Relaxed crystal structures

LiAg (Pm-3m), relaxed in PBE:
{"group": "Pm-3m", "cell": {"a": 3.177}, "sites": [["Li", "1a", 0, 0, 0], ["Ag", "1b", 0.5, 0.5, 0.5]]}

HfCo (Pm-3m), relaxed in PBE:
{"group": "Pm-3m", "cell": {"a": 3.169}, "sites": [["Hf", "1a", 0, 0, 0], ["Co", "1b", 0.5, 0.5, 0.5]]}

HfNi (Pm-3m), relaxed in PBE:
{"group": "Pm-3m", "cell": {"a": 3.184}, "sites": [["Hf", "1a", 0, 0, 0], ["Ni", "1b", 0.5, 0.5, 0.5]]}

ZrCo (Pm-3m), relaxed in PBE:
{"group": "Pm-3m", "cell": {"a": 3.195}, "sites": [["Zr", "1a", 0, 0, 0], ["Co", "1b", 0.5, 0.5, 0.5]]}

SrO (Pm-3m), relaxed in PBE:
{"group": "Pm-3m", "cell": {"a": 3.134}, "sites": [["Sr", "1a", 0, 0, 0], ["O", "1b", 0.5, 0.5, 0.5]]}

SrF (P4/mmm), relaxed in PBE:
{"group": "P4/mmm", "cell": {"a": 3.529, "c": 3.694}, "sites": [["Sr", "1a", 0, 0, 0], ["F", "1d", 0.5, 0.5, 0.5]]}

SrF (Pm-3m), no spin, relaxed in PBE:
{"group": "Pm-3m", "cell": {"a": 3.606}, "sites": [["Sr", "1a", 0, 0, 0], ["F", "1b", 0.5, 0.5, 0.5]]}

HfSi (Pm-3m), relaxed in PBE:
{"group": "Pm-3m", "cell": {"a": 3.287}, "sites": [["Hf", "1a", 0, 0, 0], ["Si", "1b", 0.5, 0.5, 0.5]]}

TiSe (Pm-3m), relaxed in PBE:
{"group": "Pm-3m", "cell": {"a": 3.203}, "sites": [["Ti", "1a", 0, 0, 0], ["Se", "1b", 0.5, 0.5, 0.5]]}
